Crystal record: Sc2PdAu (P4/mmm)

Sc2PdAu was derived from Sc2PdAg (P4/mmm; itself a constructed crystal) by replacing Ag by Au.

Structure relaxed by r2SCAN in our DFT code. Relaxed separately: the hybrid HSE06 (our DFT code).

Computing times, on virtual CPUs of a shared AMD EPYC server
Method | k-points | One run
r2SCAN (our DFT code) | 12×12×6 | 35 s on 1 CPU
r2SCAN+rVV10 (VASP) | 12×12×6 | not given
rMS-RPBEl (VASP) | 12×12×6 | not given
HSE06 (our DFT code) | 10×10×5 | 29 s on 4 CPUs
PBEsol+DMFT (w2dynamics) | 16×16×8 | not given
One run is the wall time to compute the 4-atom cell from scratch, at fixed geometry with those k-points, plus any analysis of its bands, orbitals and charges, which differs between methods. DMFT's k-points and times are for primitive cells, which can have fewer atoms, and one run covers its bands and all the iterations of its loop.

The plasma energy is the unscreened one, from the bands' slopes on the Fermi surface, which was sampled on a fine grid of its own, and not on the k-mesh. It is not the plasmon's energy, which is shifted by transitions between bands. Among metals that have been measured, Drude fits to optical data mostly come within 10% of such values for simple and noble metals. They are up to about 40% lower for transition metals and their compounds, and lower still for strongly correlated ones. The mean over directions is a root mean square. Spin-orbit coupling can matter with Au: in tests on metals with 5d elements, it lowered the plasma energy by 5% typically and 17% at most. The resistivity is only the part that phonons cause in a perfect, ordered crystal, by the Boltzmann equation with harmonic phonons and no thermal expansion. In tests, half of 74 compounds measured 1.1 to 2 times r2SCAN's value, or 1.2 to 2.1 times PBEsol's, in part from their defects. A quarter measured more, carbides often several times as much, and a few about a third less than was computed. Spin-orbit coupling is left out, and can matter with Au: in tests with Ta, W, Re, Ir and Pt, leaving it out put the resistivity 4 to 36% low. The mean over directions is the inverse of the mean conductivity, and is near a polycrystal's value. HSE06 tends to make a metal's bands too wide and its moments too large, so a GGA is often nearer to measurement.

The crystal is tetragonal (P4/mmm). Its primitive cell in extended XYZ format, in Å:
4
Lattice="3.3637 0 0 0 3.3637 0 0 0 6.5883" pbc="T T T"
Sc 0 0 1.601
Sc 0 0 4.987
Pd 1.682 1.682 0
Au 1.682 1.682 3.294

At 0 K, r2SCAN finds no imaginary vibration in a supercell of 128 atoms.

Property | Method and value
Formation energy (eV/atom) | r2SCAN gives −0.896, HSE06 gives −0.948
Volume per atom (Å³) | r2SCAN gives 18.64, HSE06 gives 18.76
Resistivity from phonons at 300 K (mean over directions), in μΩ cm | r2SCAN gives 23.6
Drude plasma energy (mean over directions), in eV | r2SCAN gives 6.18

It has no band gap in r2SCAN. It has none in HSE06 either. Dynamical mean-field theory (PBEsol+DMFT in w2dynamics; U = 5.1 eV and J = 0.7 eV on Pd d) describes the paramagnet at 600 K. Such results depend on U and J. The paramagnet is a Fermi liquid. It has a mass enhancement of 1.0 and no large unscreened d moment.